Relaxed structures from a DFT study of a vacancy of As in free-standing monolayer arsenene (buckled honeycomb)

They can include metastable forms and reference structures, such as a clean host or a free molecule. Learned potentials proposed many of the starting structures, and made any amorphous part.

A slab (As71, charge -1), relaxed in HSE06:
71
Lattice="21.3954 0 0 -10.6977 18.5289 0 0 0 17" pbc="T T F"
As 1.829 3.175 7.661
As 10.714 18.467 7.732
As 3.461 0.045 7.821
As 14.273 0.006 7.843
As 17.874 0.002 7.843
As -1.758 3.062 7.787
As 0.012 6.159 7.817
As 3.591 6.181 7.848
As -1.789 9.257 7.84
As 1.787 9.26 7.826
As -0.013 12.36 7.822
As 3.573 12.354 7.833
As 1.774 15.449 7.823
As 5.367 15.445 7.842
As -1.822 15.462 7.849
As 7.068 0.025 7.885
As 10.676 0.014 7.858
As 5.353 3.077 7.862
As 8.912 3.092 7.922
As 12.481 3.096 7.909
As 16.054 3.081 7.867
As -3.563 6.169 7.864
As 7.144 6.174 7.935
As 14.261 6.176 7.934
As 5.367 9.257 7.882
As 16.036 9.261 7.919
As 7.152 12.342 7.896
As -3.593 12.362 7.869
As 14.253 12.351 7.949
As -8.913 15.438 7.902
As 8.938 15.42 7.885
As -5.404 15.471 7.897
As 10.705 6.178 7.967
As 8.93 9.258 7.966
As 12.481 9.257 7.979
As 10.706 12.345 7.967
As 19.728 1.008 9.146
As 0.069 4.049 9.113
As 5.22 1.022 9.213
As 8.897 1.015 9.248
As 12.483 1.008 9.223
As 16.065 1.014 9.21
As 3.519 4.087 9.155
As 17.88 4.087 9.193
As -1.764 7.197 9.202
As 1.784 7.194 9.184
As -3.547 10.299 9.231
As 0.002 10.296 9.181
As 3.557 10.297 9.2
As -1.788 13.392 9.198
As 1.777 13.385 9.177
As 5.343 13.389 9.209
As -3.6 16.489 9.232
As -0.011 16.469 9.194
As 3.565 16.467 9.187
As 7.149 16.479 9.211
As 10.705 16.532 9.202
As -7.183 16.579 9.228
As 7.106 4.097 9.272
As 10.7 4.098 9.297
As 14.288 4.097 9.264
As 5.341 7.212 9.26
As 8.911 7.196 9.323
As 12.496 7.192 9.329
As 16.074 7.19 9.266
As 7.115 10.299 9.277
As 10.701 10.294 9.339
As 14.279 10.294 9.315
As -5.343 13.399 9.268
As 8.9 13.38 9.289
As 12.485 13.408 9.31

A slab (As71, charge -2, net moment 1 μB), relaxed in r2SCAN+rVV10:
71
Lattice="21.371 0 0 -10.6855 18.5078 0 0 0 17" pbc="T T F"
As 1.788 3.61 7.376
As 5.353 3.029 7.923
As 19.583 3.032 7.913
As 10.67 0.009 8.034
As 14.263 0.01 8.034
As 3.587 6.15 7.999
As -0.025 6.15 7.993
As 1.778 9.209 8.045
As -0.008 12.317 8.046
As 3.567 12.317 8.047
As -1.808 15.414 8.041
As 1.781 15.421 8.016
As 5.369 15.415 8.042
As -3.622 18.497 8.036
As 7.183 18.5 8.035
As 0.166 0.018 8.052
As 3.392 0.02 8.059
As 8.897 3.094 8.091
As 12.464 3.1 8.125
As 16.033 3.097 8.085
As -3.556 6.183 8.107
As 7.115 6.181 8.118
As 5.373 9.25 8.106
As -1.816 9.252 8.1
As -3.607 12.35 8.112
As 7.165 12.347 8.116
As -5.404 15.43 8.112
As 8.961 15.428 8.114
As 10.7 6.177 8.208
As 14.227 6.178 8.203
As 8.916 9.241 8.222
As 16.013 9.242 8.216
As 10.697 12.321 8.245
As 14.23 12.322 8.243
As 12.464 15.403 8.173
As 12.464 9.244 8.281
As 0.134 3.999 9.111
As 3.432 3.998 9.118
As 5.216 1.025 9.347
As 19.718 1.03 9.341
As 8.87 1.006 9.404
As 12.466 0.996 9.417
As 16.062 1.012 9.401
As 7.045 4.072 9.399
As 17.889 4.074 9.388
As 1.778 7.117 9.365
As 0.011 10.261 9.416
As 3.545 10.261 9.418
As -1.776 13.367 9.417
As 1.779 13.367 9.387
As 5.334 13.368 9.419
As -0.007 16.448 9.378
As 3.569 16.45 9.379
As -3.581 16.457 9.416
As 7.141 16.461 9.416
As 10.667 4.079 9.508
As 14.264 4.081 9.503
As -1.803 7.222 9.474
As 5.36 7.221 9.483
As 16.066 7.155 9.542
As -3.54 10.308 9.501
As 7.097 10.307 9.506
As -5.331 13.4 9.524
As 8.889 13.398 9.527
As -7.152 16.542 9.463
As 10.71 16.544 9.462
As 8.865 7.155 9.551
As 12.466 7.165 9.613
As 10.667 10.273 9.624
As 14.264 10.274 9.621
As 12.464 13.387 9.6

A slab (As71, charge -2, net moment 1 μB), relaxed in r2SCAN+rVV10:
71
Lattice="21.371 0 0 -10.6855 18.5078 0 0 0 17" pbc="T T F"
As 10.223 18.238 7.368
As -1.741 3.115 7.921
As -8.857 15.438 7.918
As 17.806 0.025 7.996
As 0.036 6.117 8.046
As -1.785 9.23 8.044
As -3.582 12.341 8.04
As -0.002 12.333 8.027
As -1.791 15.445 8.048
As 8.928 15.403 7.997
As -5.368 15.475 8.038
As 7.088 0.043 8.117
As 10.653 0.026 8.121
As 14.23 0.023 8.11
As 3.459 0.133 8.059
As 1.847 2.927 8.061
As 16.017 3.067 8.118
As 3.584 6.113 8.125
As 17.8 6.153 8.095
As 1.798 9.229 8.056
As 5.352 9.208 8.129
As 16.012 9.241 8.132
As 3.579 12.337 8.06
As 7.137 12.307 8.114
As 10.666 12.333 8.119
As 14.231 12.334 8.092
As 1.792 15.433 8.056
As 5.374 15.438 8.053
As 5.358 3.091 8.179
As 8.91 3.101 8.249
As 12.467 3.096 8.225
As 14.228 6.175 8.211
As 8.917 9.244 8.229
As 12.464 9.23 8.211
As 7.142 6.163 8.254
As 10.691 6.17 8.287
As 19.752 0.964 9.11
As 10.714 16.619 9.11
As 0.061 3.995 9.35
As -7.191 16.558 9.345
As 17.881 4.057 9.398
As -1.751 7.171 9.412
As 1.779 7.171 9.43
As -3.539 10.293 9.425
As 0 10.272 9.391
As 3.553 10.283 9.433
As -5.348 13.402 9.406
As -1.788 13.368 9.386
As 1.775 13.362 9.398
As 5.35 13.384 9.429
As 12.458 13.452 9.396
As -0.002 16.44 9.426
As 3.582 16.445 9.426
As -3.582 16.459 9.421
As 7.189 16.486 9.366
As 5.248 1 9.466
As 8.881 0.995 9.531
As 12.453 0.989 9.51
As 15.996 1.027 9.483
As 3.494 4.039 9.471
As 5.306 7.189 9.539
As 16.062 7.192 9.512
As 7.087 10.287 9.517
As 14.263 10.31 9.511
As 8.891 13.337 9.485
As 7.104 4.098 9.607
As 10.699 4.097 9.628
As 14.3 4.096 9.552
As 8.901 7.212 9.632
As 12.491 7.209 9.619
As 10.7 10.332 9.554

A slab (As71, charge -2, net moment 3 μB), relaxed in r2SCAN+rVV10:
71
Lattice="21.371 0 0 -10.6855 18.5078 0 0 0 17" pbc="T T F"
As 0.023 0.023 7.747
As 3.539 0.018 7.741
As 1.78 3.092 7.701
As 7.099 0.048 7.844
As 17.834 0.05 7.847
As 5.349 3.077 7.821
As 19.582 3.079 7.824
As -0.005 6.158 7.84
As 3.566 6.157 7.839
As 1.78 9.266 7.839
As -3.578 12.346 7.834
As 0.022 12.331 7.823
As 3.539 12.33 7.824
As 7.14 12.346 7.835
As -8.906 15.437 7.839
As -5.366 15.443 7.824
As -1.799 15.442 7.813
As 1.781 15.437 7.838
As 5.362 15.442 7.814
As 8.927 15.444 7.825
As 10.672 0.022 7.862
As 14.261 0.021 7.863
As 8.879 3.083 7.886
As 12.466 3.104 7.885
As 16.053 3.082 7.888
As -3.563 6.176 7.914
As 7.123 6.176 7.914
As 10.688 6.184 7.914
As 14.243 6.183 7.915
As 5.351 9.25 7.876
As -1.789 9.25 7.875
As 8.914 9.26 7.931
As 12.466 9.289 7.934
As 16.018 9.259 7.931
As 10.716 12.334 7.9
As 14.217 12.333 7.9
As 0.072 4.057 9.141
As 3.49 4.056 9.14
As 5.251 1.024 9.164
As 8.882 1.035 9.242
As 12.466 1.029 9.226
As 16.05 1.036 9.243
As 19.679 1.027 9.169
As 7.089 4.084 9.244
As 17.842 4.086 9.246
As -1.762 7.203 9.246
As 1.781 7.167 9.196
As 5.323 7.202 9.246
As -3.549 10.311 9.24
As 0.02 10.3 9.21
As 3.541 10.299 9.21
As 7.11 10.311 9.24
As -5.319 13.399 9.214
As -1.799 13.389 9.173
As 1.781 13.359 9.194
As 5.361 13.388 9.173
As 8.881 13.4 9.214
As -7.147 16.543 9.155
As -3.584 16.455 9.182
As -0.013 16.454 9.191
As 3.575 16.454 9.192
As 7.145 16.455 9.184
As 10.708 16.544 9.156
As 10.689 4.121 9.256
As 14.241 4.12 9.257
As 8.9 7.198 9.285
As 12.465 7.186 9.288
As 16.031 7.197 9.286
As 10.698 10.313 9.299
As 14.234 10.312 9.299
As 12.466 13.402 9.254

A slab (As71, charge +1), relaxed in HSE06:
71
Lattice="21.3954 0 0 -10.6977 18.5289 0 0 0 17" pbc="T T F"
As 0.131 0.07 7.829
As 3.427 0.073 7.834
As 1.785 2.943 7.828
As -1.761 3.076 7.804
As 5.328 3.076 7.807
As 8.9 3.081 7.785
As 12.48 3.081 7.772
As 16.061 3.081 7.782
As 0.056 6.13 7.832
As 3.509 6.13 7.834
As -3.554 6.167 7.77
As 7.12 6.166 7.773
As 10.694 6.172 7.757
As 14.266 6.172 7.756
As -5.346 9.267 7.758
As -1.754 9.252 7.803
As 1.783 9.254 7.85
As 5.32 9.252 7.804
As 8.912 9.267 7.759
As 12.481 9.269 7.761
As -7.136 12.366 7.79
As -3.565 12.386 7.814
As 7.131 12.386 7.814
As 10.703 12.367 7.789
As -8.915 15.457 7.825
As -5.363 15.507 7.844
As 8.929 15.509 7.843
As -3.63 18.505 7.845
As -0.027 18.513 7.831
As 3.591 18.513 7.829
As 7.194 18.506 7.842
As 0.003 12.358 7.859
As 3.562 12.358 7.859
As -1.792 15.449 7.865
As 1.782 15.442 7.872
As 5.357 15.449 7.864
As 10.697 4.12 9.137
As 14.265 4.12 9.136
As 8.914 7.205 9.128
As 12.481 7.203 9.124
As 16.047 7.205 9.126
As -3.578 10.283 9.15
As 10.697 10.289 9.137
As 14.265 10.288 9.137
As 5.228 1.046 9.201
As 12.481 1.047 9.172
As 19.732 1.046 9.198
As 8.875 1.051 9.187
As 16.085 1.052 9.184
As 0.041 4.01 9.2
As 3.524 4.01 9.202
As 7.127 4.119 9.16
As 17.835 4.12 9.156
As -1.782 7.167 9.164
As 1.782 7.183 9.232
As 5.346 7.167 9.166
As -0.008 10.281 9.213
As 3.574 10.281 9.213
As 7.144 10.284 9.15
As -5.382 13.402 9.182
As -1.798 13.38 9.222
As 1.783 13.381 9.24
As 5.364 13.38 9.221
As 8.949 13.403 9.18
As 12.481 13.378 9.178
As -3.59 16.482 9.244
As -0.009 16.482 9.234
As 3.574 16.483 9.233
As 7.155 16.484 9.242
As -7.204 16.563 9.21
As 10.768 16.565 9.209

A slab (As71, charge +1), relaxed in HSE06:
71
Lattice="21.3954 0 0 -10.6977 18.5289 0 0 0 17" pbc="T T F"
As 1.781 1.484 7.677
As 10.636 18.439 7.744
As 7.142 0.021 7.842
As 17.817 0.021 7.842
As -1.559 3.126 7.838
As 5.128 3.126 7.839
As -7.074 18.44 7.751
As 10.693 0.016 7.905
As 14.267 0.016 7.906
As 8.855 3.081 7.874
As 12.481 3.08 7.905
As 16.107 3.08 7.876
As 0.091 6.143 7.935
As 3.48 6.148 7.936
As -3.518 6.171 7.857
As 7.085 6.173 7.857
As 10.685 6.164 7.865
As 14.277 6.164 7.866
As -5.328 9.243 7.874
As -1.742 9.249 7.911
As 8.893 9.244 7.875
As 12.48 9.245 7.875
As 1.782 9.307 7.929
As 5.309 9.252 7.911
As 10.693 12.325 7.89
As 14.265 12.325 7.889
As -3.556 12.353 7.895
As -0.006 12.376 7.916
As 3.569 12.376 7.917
As 7.121 12.354 7.896
As 12.48 15.365 7.876
As -5.366 15.451 7.883
As -1.793 15.457 7.895
As 1.782 15.457 7.907
As 5.357 15.457 7.896
As 8.93 15.451 7.883
As 5.287 1.054 9.14
As 19.675 1.054 9.137
As 7.013 4.12 9.212
As 10.657 4.126 9.249
As 14.305 4.126 9.25
As 17.951 4.118 9.212
As 8.892 7.18 9.237
As 12.481 7.185 9.238
As 16.071 7.179 9.237
As 10.686 10.258 9.247
As 14.274 10.258 9.247
As -7.191 16.473 9.239
As -3.591 16.505 9.24
As 7.155 16.505 9.24
As 10.755 16.476 9.236
As 8.888 1.044 9.259
As 12.479 1.036 9.283
As 16.071 1.044 9.261
As 0.257 4.076 9.268
As 3.322 4.083 9.269
As -1.766 7.165 9.275
As 5.336 7.169 9.276
As 1.783 7.264 9.323
As -3.56 10.272 9.258
As -0.004 10.323 9.296
As 3.569 10.323 9.297
As 7.125 10.274 9.259
As 12.479 13.333 9.271
As -5.359 13.377 9.255
As -1.798 13.403 9.276
As 1.782 13.404 9.283
As 5.362 13.404 9.277
As 8.924 13.379 9.256
As -0.012 16.485 9.27
As 3.575 16.485 9.271

A slab (As71, net moment 1 μB), relaxed in HSE06:
71
Lattice="21.3954 0 0 -10.6977 18.5289 0 0 0 17" pbc="T T F"
As 7.042 0.017 7.815
As 10.661 0.006 7.786
As 3.374 0.112 7.814
As -1.717 3.05 7.784
As 1.887 3.087 7.779
As 5.356 3.118 7.83
As 8.915 3.105 7.817
As 12.494 3.091 7.794
As 16.08 3.073 7.787
As 0.05 6.137 7.819
As -3.535 6.155 7.788
As 3.584 6.205 7.834
As 10.706 6.178 7.841
As 14.278 6.168 7.807
As -1.769 9.255 7.789
As 1.784 9.266 7.814
As 5.357 9.267 7.84
As 12.483 9.257 7.841
As 16.051 9.252 7.793
As 7.134 12.344 7.839
As 14.249 12.344 7.816
As -3.59 12.382 7.785
As -0.015 12.363 7.79
As 3.561 12.355 7.81
As 1.767 15.449 7.789
As 5.348 15.439 7.813
As 8.898 15.411 7.832
As 12.459 15.421 7.827
As -5.409 15.51 7.814
As -1.824 15.465 7.793
As -10.645 18.44 7.777
As 3.581 18.521 7.789
As 7.19 18.506 7.818
As 7.14 6.184 7.861
As 8.921 9.261 7.862
As 10.695 12.342 7.859
As 12.474 1.027 9.143
As 17.881 4.088 9.144
As -3.567 10.301 9.143
As 8.87 1.039 9.162
As 16.073 1.023 9.159
As 19.729 1.001 9.157
As 5.21 1.057 9.173
As 0.083 4.03 9.158
As 3.571 4.133 9.186
As 7.145 4.115 9.21
As 10.718 4.105 9.182
As 14.293 4.1 9.158
As -1.764 7.186 9.159
As 1.791 7.212 9.194
As 5.358 7.221 9.22
As 8.93 7.2 9.223
As 12.506 7.191 9.196
As 16.077 7.189 9.158
As -0.008 10.305 9.161
As 3.56 10.302 9.184
As 7.131 10.295 9.215
As 10.71 10.284 9.223
As 14.285 10.283 9.181
As -5.38 13.416 9.161
As -1.805 13.399 9.15
As 1.766 13.392 9.157
As 5.339 13.384 9.183
As 8.906 13.367 9.219
As 12.489 13.372 9.208
As -3.609 16.495 9.178
As -0.025 16.481 9.15
As 3.553 16.472 9.161
As 7.131 16.46 9.192
As 10.687 16.459 9.183
As -7.226 16.577 9.171

A slab (As71, charge -1, net moment 2 μB), relaxed in HSE06:
71
Lattice="21.3954 0 0 -10.6977 18.5289 0 0 0 17" pbc="T T F"
As 3.571 0.004 7.69
As 21.389 0.003 7.688
As 1.783 3.109 7.693
As 7.108 0.028 7.826
As 10.687 0.026 7.828
As 14.273 0.026 7.826
As 17.853 0.028 7.823
As -1.774 3.093 7.809
As 5.34 3.093 7.809
As -0.006 6.158 7.828
As 3.571 6.158 7.828
As 1.782 9.249 7.799
As -1.795 9.259 7.832
As 5.36 9.259 7.829
As -3.588 12.361 7.835
As -0.008 12.357 7.783
As 3.572 12.357 7.781
As 7.153 12.361 7.83
As -8.915 15.456 7.816
As -5.379 15.46 7.831
As -1.806 15.461 7.8
As 1.782 15.459 7.781
As 5.37 15.461 7.796
As 8.944 15.46 7.827
As 8.913 3.103 7.886
As 12.481 3.108 7.903
As 16.048 3.104 7.885
As -3.571 6.182 7.888
As 7.137 6.182 7.887
As 10.705 6.188 7.939
As 14.257 6.188 7.939
As 8.928 9.267 7.908
As 12.481 9.267 7.944
As 16.034 9.267 7.911
As 10.704 12.359 7.895
As 14.258 12.358 7.897
As 5.255 1.019 9.133
As 19.705 1.019 9.132
As 0.06 4.059 9.136
As 3.505 4.059 9.136
As 1.783 13.392 9.131
As -7.163 16.57 9.138
As 10.726 16.57 9.137
As 8.905 1.024 9.212
As 12.481 1.015 9.209
As 16.056 1.024 9.21
As 7.096 4.106 9.224
As 17.866 4.105 9.223
As -1.768 7.216 9.215
As 1.783 7.193 9.174
As 5.334 7.217 9.213
As -3.548 10.314 9.216
As 0.007 10.302 9.155
As 3.559 10.303 9.153
As 7.113 10.314 9.212
As -5.34 13.407 9.22
As -1.78 13.397 9.156
As 5.345 13.397 9.152
As 8.905 13.407 9.216
As 12.48 13.432 9.234
As -3.586 16.492 9.173
As -0.005 16.474 9.153
As 3.57 16.474 9.151
As 7.151 16.491 9.169
As 10.688 4.112 9.274
As 14.273 4.112 9.274
As 8.9 7.211 9.276
As 12.481 7.212 9.312
As 16.062 7.21 9.278
As 10.691 10.316 9.282
As 14.269 10.316 9.284

A slab (As71, charge -2, net moment 1 μB), relaxed in HSE06:
71
Lattice="21.3954 0 0 -10.6977 18.5289 0 0 0 17" pbc="T T F"
As 1.785 3.685 7.32
As 5.359 3.039 7.901
As 19.603 3.042 7.889
As 10.68 0.013 8.014
As 14.278 0.014 8.008
As -0.03 6.174 7.99
As 3.595 6.172 7.994
As 1.782 9.226 8.046
As -0.011 12.331 8.039
As 3.574 12.331 8.036
As -1.816 15.431 8.028
As 1.781 15.438 7.988
As 5.379 15.431 8.019
As -10.557 18.509 7.983
As -7.273 18.51 7.993
As -3.629 18.519 8.018
As 7.193 18.521 8.004
As 8.908 3.105 8.095
As 12.478 3.11 8.137
As 16.05 3.107 8.085
As -3.564 6.196 8.132
As 7.128 6.194 8.14
As -1.822 9.267 8.119
As 5.386 9.265 8.12
As -3.616 12.353 8.138
As 7.18 12.352 8.133
As -5.41 15.429 8.12
As 8.975 15.428 8.111
As 12.481 15.402 8.18
As 10.715 6.189 8.256
As 14.243 6.19 8.252
As 8.931 9.25 8.274
As 16.028 9.251 8.272
As 10.713 12.324 8.291
As 14.248 12.324 8.294
As 12.479 9.251 8.35
As 0.138 4.008 9.072
As 3.425 4.007 9.079
As 5.212 1.023 9.306
As 19.748 1.024 9.292
As -0.005 16.468 9.347
As 3.572 16.469 9.342
As 8.879 1.004 9.384
As 12.481 0.99 9.397
As 16.082 1.005 9.373
As 7.043 4.069 9.394
As 17.916 4.069 9.382
As 1.782 7.13 9.357
As 0.015 10.28 9.413
As 3.549 10.281 9.413
As -1.773 13.388 9.41
As 1.783 13.389 9.363
As 5.338 13.39 9.404
As -3.584 16.481 9.4
As 7.149 16.483 9.388
As -7.157 16.562 9.446
As 10.719 16.563 9.439
As 10.676 4.074 9.524
As 14.285 4.074 9.519
As -1.795 7.231 9.483
As 5.358 7.232 9.488
As -3.534 10.321 9.532
As 7.098 10.323 9.531
As 8.893 13.415 9.545
As 8.871 7.157 9.588
As 16.089 7.156 9.583
As -5.33 13.413 9.551
As 12.479 13.406 9.632
As 12.48 7.166 9.669
As 10.676 10.285 9.68
As 14.283 10.284 9.68

A slab (As71, charge +1), relaxed in rev-vdW-DF2:
71
Lattice="21.5585 0 0 -10.7793 18.6702 0 0 0 17" pbc="T T F"
As 12.577 3.113 7.75
As 0.119 0.065 7.834
As 3.472 0.066 7.833
As 1.797 2.993 7.834
As -1.777 3.104 7.814
As 5.372 3.103 7.809
As 8.969 3.112 7.771
As 16.184 3.112 7.775
As -3.586 6.218 7.796
As 0.042 6.183 7.837
As 3.552 6.184 7.835
As 7.18 6.218 7.792
As 10.778 6.227 7.771
As 14.374 6.226 7.774
As -5.393 9.338 7.786
As -1.781 9.318 7.801
As 1.797 9.318 7.821
As 5.374 9.318 7.799
As 8.987 9.339 7.783
As 12.576 9.343 7.793
As -0.001 12.442 7.804
As 3.594 12.442 7.804
As -7.191 12.459 7.811
As -3.598 12.472 7.799
As 7.191 12.473 7.797
As 10.786 12.461 7.809
As -8.983 15.574 7.829
As -5.405 15.618 7.834
As -1.81 15.564 7.811
As 1.796 15.554 7.795
As 5.403 15.564 7.811
As 8.998 15.619 7.833
As -3.656 18.65 7.819
As -0.025 18.658 7.771
As 3.619 18.658 7.772
As 7.25 18.651 7.822
As 12.576 1.047 9.153
As 16.194 1.05 9.184
As 19.87 1.05 9.231
As 5.283 1.05 9.227
As 8.958 1.051 9.181
As 0.042 4.052 9.239
As 3.554 4.052 9.236
As 7.187 4.145 9.194
As 10.781 4.145 9.159
As 14.37 4.144 9.162
As 17.965 4.145 9.199
As -1.797 7.231 9.212
As 5.392 7.231 9.209
As 8.988 7.261 9.18
As 12.575 7.257 9.177
As 16.164 7.26 9.184
As -3.602 10.369 9.188
As -0.005 10.364 9.211
As 3.599 10.364 9.21
As 7.196 10.37 9.185
As 10.779 10.374 9.196
As 14.373 10.373 9.198
As -5.409 13.505 9.212
As -1.802 13.485 9.207
As 1.796 13.483 9.201
As 5.395 13.485 9.206
As 9.003 13.505 9.211
As 12.576 13.489 9.224
As -3.605 16.607 9.243
As -0.002 16.606 9.194
As 3.595 16.605 9.194
As 7.198 16.606 9.243
As -7.248 16.686 9.24
As 10.841 16.685 9.241
As 1.798 7.241 9.251

A slab (As71, net moment 1 μB), relaxed in rev-vdW-DF2:
71
Lattice="21.5585 0 0 -10.7793 18.6702 0 0 0 17" pbc="T T F"
As 1.797 3.29 7.651
As -1.736 3.083 7.837
As 5.329 3.085 7.839
As 0.001 6.272 7.812
As 3.594 6.273 7.815
As -1.806 9.359 7.838
As 1.798 9.379 7.815
As 5.401 9.36 7.849
As -0.011 12.488 7.83
As 3.606 12.487 7.836
As 6.997 0.003 7.916
As 10.723 0.003 7.875
As 14.429 0.002 7.876
As 18.156 0 7.918
As 8.945 3.107 7.874
As 12.576 3.108 7.876
As 16.206 3.105 7.872
As -3.57 6.206 7.875
As 7.163 6.208 7.882
As 10.773 6.204 7.917
As 14.376 6.203 7.914
As 8.982 9.304 7.91
As 12.574 9.298 7.948
As 16.167 9.303 7.901
As 10.79 12.392 7.933
As 14.359 12.391 7.927
As -3.623 12.468 7.857
As 7.216 12.469 7.869
As 12.575 15.442 7.915
As -5.431 15.578 7.876
As -1.837 15.598 7.87
As 1.797 15.597 7.859
As 5.431 15.597 7.876
As 9.025 15.578 7.884
As -10.41 18.656 7.897
As -7.555 18.657 7.893
As 0.07 4.162 9.167
As 3.522 4.161 9.169
As -1.787 7.292 9.245
As 1.796 7.299 9.205
As -0.002 10.406 9.215
As 3.593 10.405 9.221
As -1.816 13.505 9.237
As 1.795 13.509 9.229
As 5.407 13.506 9.247
As 8.881 1.042 9.264
As 12.576 1.033 9.253
As 16.271 1.041 9.264
As 5.097 1.054 9.278
As 20.054 1.055 9.28
As 7.126 4.116 9.26
As 10.761 4.112 9.283
As 14.391 4.112 9.281
As 18.026 4.117 9.256
As 8.955 7.224 9.3
As 12.576 7.215 9.327
As 16.197 7.223 9.293
As 5.379 7.291 9.253
As 10.763 10.325 9.333
As 14.39 10.324 9.328
As -3.592 10.388 9.255
As 7.185 10.389 9.268
As 12.577 13.404 9.349
As -5.411 13.494 9.277
As 9.005 13.496 9.286
As -7.258 16.603 9.274
As -3.654 16.6 9.291
As -0.02 16.607 9.264
As 3.611 16.607 9.266
As 7.247 16.601 9.298
As 10.854 16.603 9.279

A slab (As71, charge -1, net moment 2 μB), relaxed in rev-vdW-DF2:
71
Lattice="21.5585 0 0 -10.7793 18.6702 0 0 0 17" pbc="T T F"
As 0.004 0.002 7.694
As 3.59 0.002 7.693
As 1.797 3.108 7.695
As -0.008 12.442 7.742
As 3.601 12.442 7.742
As 1.796 15.568 7.742
As 7.148 0.021 7.812
As 10.766 0.019 7.792
As 14.386 0.019 7.792
As 18.004 0.021 7.812
As -1.784 3.105 7.806
As 5.378 3.106 7.807
As 0.001 6.181 7.814
As 3.592 6.181 7.815
As -1.805 9.314 7.792
As 1.797 9.306 7.768
As 5.398 9.314 7.793
As -3.615 12.449 7.79
As 7.208 12.449 7.791
As -8.983 15.572 7.804
As -5.426 15.581 7.811
As -1.822 15.573 7.766
As 5.415 15.573 7.766
As 9.019 15.581 7.811
As 8.979 3.118 7.862
As 12.576 3.126 7.87
As 16.173 3.118 7.862
As 7.19 6.217 7.863
As 10.786 6.227 7.906
As 14.366 6.227 7.906
As 17.962 6.217 7.861
As 8.995 9.327 7.869
As 12.576 9.326 7.904
As 16.157 9.327 7.868
As 10.787 12.446 7.859
As 14.365 12.447 7.859
As 0.005 10.373 9.146
As 3.587 10.373 9.147
As -1.794 13.489 9.145
As 1.796 13.485 9.12
As 5.387 13.489 9.145
As -0.003 16.591 9.145
As 3.596 16.591 9.145
As 5.289 1.018 9.164
As 8.977 1.024 9.216
As 12.576 1.014 9.2
As 16.175 1.024 9.216
As 19.863 1.018 9.164
As 0.067 4.071 9.165
As 3.527 4.071 9.166
As 7.154 4.131 9.238
As 17.998 4.13 9.237
As 1.796 7.24 9.184
As -1.783 7.263 9.217
As 5.376 7.263 9.218
As -3.573 10.384 9.199
As 7.167 10.384 9.2
As -5.381 13.495 9.214
As 8.974 13.495 9.215
As 12.576 13.52 9.234
As -3.612 16.606 9.181
As 7.204 16.606 9.181
As -7.221 16.692 9.163
As 10.814 16.691 9.164
As 10.771 4.136 9.273
As 14.381 4.136 9.273
As 8.968 7.26 9.273
As 12.576 7.261 9.307
As 16.184 7.26 9.272
As 10.773 10.386 9.271
As 14.379 10.386 9.27

A slab (As71, charge -2, net moment 1 μB), relaxed in rev-vdW-DF2:
71
Lattice="21.5585 0 0 -10.7793 18.6702 0 0 0 17" pbc="T T F"
As 1.794 3.692 7.353
As 5.394 3.06 7.908
As 19.756 3.062 7.921
As 7.113 0 8.028
As 10.761 0.02 7.993
As 14.392 0.022 7.995
As 18.039 0.003 8.032
As -0.019 6.21 7.998
As 3.608 6.21 7.988
As 1.794 9.293 8.02
As -0.011 12.432 8.007
As 3.602 12.432 7.999
As -1.832 15.56 8.011
As 1.796 15.565 7.967
As 5.425 15.562 8.005
As 0.169 0.024 8.068
As 3.424 0.022 8.065
As 8.977 3.131 8.061
As 12.577 3.139 8.1
As 16.176 3.133 8.074
As -3.587 6.243 8.102
As 7.18 6.243 8.081
As -1.832 9.335 8.08
As 5.423 9.335 8.062
As -3.643 12.47 8.094
As 7.236 12.471 8.077
As -5.46 15.58 8.119
As 9.053 15.581 8.112
As 10.805 6.243 8.189
As 14.35 6.243 8.199
As 9 9.33 8.194
As 16.154 9.33 8.212
As 10.797 12.437 8.242
As 12.576 15.547 8.194
As 12.578 9.33 8.281
As 14.357 12.437 8.25
As 0.14 4.039 9.138
As 3.455 4.04 9.13
As 5.257 1.049 9.371
As 8.956 1.027 9.399
As 12.575 1.007 9.402
As 16.196 1.026 9.406
As 19.895 1.047 9.378
As 7.11 4.119 9.393
As 18.041 4.118 9.41
As 1.799 7.196 9.385
As 0.013 10.363 9.409
As 3.584 10.362 9.399
As -1.786 13.495 9.41
As 1.798 13.493 9.361
As 5.382 13.493 9.398
As -3.607 16.612 9.43
As -0.003 16.602 9.358
As 3.598 16.601 9.357
As 7.2 16.609 9.426
As 10.761 4.122 9.505
As 14.387 4.121 9.514
As 8.938 7.225 9.543
As -1.826 7.297 9.496
As 5.422 7.298 9.477
As -3.563 10.409 9.507
As 7.156 10.408 9.486
As -5.371 13.523 9.548
As 8.963 13.521 9.536
As -7.214 16.7 9.508
As 10.805 16.699 9.505
As 12.573 7.232 9.635
As 16.211 7.224 9.562
As 10.756 10.368 9.637
As 14.393 10.368 9.647
As 12.574 13.506 9.635
